Relaxed point defects in Nb3Si (Pm-3n)

Each is one defect in a periodic cell, named by the atoms that it adds and removes. Nearby atoms may have rearranged, and its site needn't be the most stable one. Unless it was free, the lattice is the bulk crystal's, which may come from another functional.

One interstitial P atom (Nb48PSi16), relaxed in r2SCAN with the lattice free:
65
Lattice="10.2142 -0.0175 0.0175 -0.0175 10.2736 0.009 0.0175 0.009 10.2736" pbc="T T T"
Nb 2.493 3.857 0.015
Si 5.039 4.982 0.017
Si 10.103 0.042 0.086
Nb 7.66 1.28 0.057
Nb 7.603 3.818 0.087
Si 10.182 5.126 0.058
Nb 2.597 6.475 0.093
Nb 7.629 8.983 0.086
Nb 10.184 2.556 1.33
Nb 5.412 7.326 1.31
Nb 10.185 7.739 1.33
Nb 4.979 2.429 1.351
Nb 3.8 9.266 1.596
Nb 1.411 0.009 2.557
Nb 8.925 0.007 2.619
Si 7.624 2.519 2.608
Si 2.41 2.72 2.569
Nb 1.212 5.126 2.604
Nb 3.834 5.064 2.628
Nb 8.907 5.131 2.606
Nb 6.206 10.237 2.612
Nb 6.361 5.05 2.668
Si 7.729 7.748 2.662
Si 2.377 7.455 2.751
P 3.817 0.692 3.286
Nb 10.2 2.557 3.9
Nb 5.099 7.664 3.887
Nb 10.172 7.719 3.9
Nb 5.121 2.662 3.962
Nb 2.639 9.031 5.032
Si 0.011 0.014 5.113
Nb 7.649 1.289 5.168
Nb 7.674 3.847 5.194
Nb 2.524 3.89 5.189
Si 10.191 5.142 5.191
Si 5.089 5.16 5.211
Nb 2.531 6.41 5.195
Nb 7.643 6.439 5.197
Nb 7.647 8.992 5.177
Nb 2.514 1.368 5.256
Si 5.208 10.249 5.323
Nb 0.015 7.766 6.421
Nb 5.111 2.596 6.484
Nb 10.175 2.583 6.459
Nb 5.125 7.695 6.46
Nb 1.274 0.074 7.643
Si 2.579 7.697 7.585
Nb 3.801 0.035 7.658
Nb 6.423 0.01 7.72
Nb 8.942 -0.005 7.743
Si 7.65 7.721 7.746
Si 2.546 2.618 7.754
Si 7.658 2.579 7.753
Nb 1.259 5.164 7.758
Nb 3.817 5.158 7.752
Nb 6.376 5.164 7.758
Nb 8.925 5.151 7.763
Nb 5.104 2.601 9.003
Nb 10.168 7.671 9.036
Nb 10.206 2.585 9.05
Nb 5.02 7.773 9.077
Nb 2.205 8.99 9.929
Si 5.258 0.157 10.048
Nb 2.536 1.293 10.257
Nb 7.681 6.425 10.282
